Relaxed structures: SrPbHf2O6

A uniaxial stress strained SrPbHf2O6 along [001]. Positive strain is tensile. Indices refer to the conventional cell of the ordered crystal (Imm2). The atoms and the rest of the lattice relaxed, so that the only stress is the imposed one.

SrPbHf2O6 (Imm2), relaxed in r2SCAN:
{"group": "Imm2", "cell": {"a": 5.807, "b": 8.144, "c": 5.838}, "sites": [["Hf", "4d", 0, 0.2491, 0.4916], ["O", "2a", 0, 0, 0.5711], ["O", "2b", 0, 0.5, 0.4268], ["O", "8e", 0.2497, 0.2917, 0.7439], ["Pb", "2b", 0, 0.5, 0.9712], ["Sr", "2a", 0, 0, 0.9993]]}

SrPbHf2O6 (Imm2), -2% uniaxial strain along [001], relaxed in r2SCAN:
{"group": "Imm2", "cell": {"a": 5.85, "b": 8.186, "c": 5.722}, "sites": [["Hf", "4d", 0, 0.2494, 0.5076], ["O", "2a", 0, 0, 0.4309], ["O", "2b", 0, 0.5, 0.5752], ["O", "8e", 0.2494, 0.2085, 0.7574], ["Pb", "2b", 0, 0.5, 0.0248], ["Sr", "2a", 0, 0, 0.9972]]}

SrPbHf2O6 (Imm2), -2% uniaxial strain along [001], relaxed in PBEsol:
{"group": "Imm2", "cell": {"a": 5.831, "b": 8.153, "c": 5.7}, "sites": [["Hf", "4d", 0, 0.2493, 0.4927], ["O", "2a", 0, 0, 0.5732], ["O", "2b", 0, 0.5, 0.4217], ["O", "8e", 0.2485, 0.2065, 0.2416], ["Pb", "2b", 0, 0.5, 0.9758], ["Sr", "2a", 0, 0, 0.0046]]}

SrPbHf2O6 (Imm2), -1% uniaxial strain along [001], relaxed in r2SCAN:
{"group": "Imm2", "cell": {"a": 5.828, "b": 8.164, "c": 5.781}, "sites": [["Hf", "4d", 0, 0.2493, 0.492], ["O", "2a", 0, 0, 0.5701], ["O", "2b", 0, 0.5, 0.4256], ["O", "8e", 0.2499, 0.2084, 0.2432], ["Pb", "2b", 0, 0.5, 0.9736], ["Sr", "2a", 0, 0, 0.0011]]}

SrPbHf2O6 (Imm2), -1% uniaxial strain along [001], relaxed in PBEsol:
{"group": "Imm2", "cell": {"a": 5.807, "b": 8.131, "c": 5.758}, "sites": [["Hf", "4d", 0, 0.2492, 0.4924], ["O", "2a", 0, 0, 0.5742], ["O", "2b", 0, 0.5, 0.4219], ["O", "8e", 0.2489, 0.2065, 0.2421], ["Pb", "2b", 0, 0.5, 0.975], ["Sr", "2a", 0, 0, 0.003]]}

SrPbHf2O6 (Imm2), +1% uniaxial strain along [001], relaxed in r2SCAN:
{"group": "Imm2", "cell": {"a": 5.787, "b": 8.124, "c": 5.898}, "sites": [["Hf", "4d", 0, 0.2489, 0.491], ["O", "2a", 0, 0, 0.572], ["O", "2b", 0, 0.5, 0.429], ["O", "8e", 0.2492, 0.2918, 0.7447], ["Pb", "2b", 0, 0.5, 0.9677], ["Sr", "2a", 0, 0, 0.9974]]}

SrPbHf2O6 (Imm2), +1% uniaxial strain along [001], relaxed in PBEsol:
{"group": "Imm2", "cell": {"a": 5.762, "b": 8.091, "c": 5.874}, "sites": [["Hf", "4d", 0, 0.249, 0.4916], ["O", "2a", 0, 0, 0.5761], ["O", "2b", 0, 0.5, 0.4237], ["O", "8e", 0.2498, 0.2064, 0.2433], ["Pb", "2b", 0, 0.5, 0.9713], ["Sr", "2a", 0, 0, 0.9998]]}

SrPbHf2O6 (Imm2), +2% uniaxial strain along [001], relaxed in r2SCAN:
{"group": "Imm2", "cell": {"a": 5.77, "b": 8.106, "c": 5.956}, "sites": [["Hf", "4d", 0, 0.2486, 0.4903], ["O", "2a", 0, 0, 0.573], ["O", "2b", 0, 0.5, 0.4326], ["O", "8e", 0.2488, 0.2917, 0.7457], ["Pb", "2b", 0, 0.5, 0.9629], ["Sr", "2a", 0, 0, 0.9954]]}

SrPbHf2O6 (Imm2), +2% uniaxial strain along [001], relaxed in PBEsol:
{"group": "Imm2", "cell": {"a": 5.742, "b": 8.073, "c": 5.932}, "sites": [["Hf", "4d", 0, 0.2487, 0.4911], ["O", "2a", 0, 0, 0.577], ["O", "2b", 0, 0.5, 0.4256], ["O", "8e", 0.2498, 0.2937, 0.7441], ["Pb", "2b", 0, 0.5, 0.968], ["Sr", "2a", 0, 0, 0.9981]]}

SrPbHf2O6 (Imm2), +2% uniaxial strain along [001], other dimensions held, relaxed in r2SCAN:
{"group": "Imm2", "cell": {"a": 5.807, "b": 8.144, "c": 5.956}, "sites": [["Hf", "4d", 0, 0.2485, 0.4901], ["O", "2a", 0, 0, 0.5713], ["O", "2b", 0, 0.5, 0.4361], ["O", "8e", 0.2487, 0.2908, 0.7461], ["Pb", "2b", 0, 0.5, 0.9598], ["Sr", "2a", 0, 0, 0.9951]]}

SrPbHf2O6 (Imm2), +2% uniaxial strain along [001], other dimensions held, relaxed in PBEsol:
{"group": "Imm2", "cell": {"a": 5.784, "b": 8.111, "c": 5.932}, "sites": [["Hf", "4d", 0, 0.2487, 0.4908], ["O", "2a", 0, 0, 0.5753], ["O", "2b", 0, 0.5, 0.4289], ["O", "8e", 0.2496, 0.2928, 0.7445], ["Pb", "2b", 0, 0.5, 0.9651], ["Sr", "2a", 0, 0, 0.998]]}
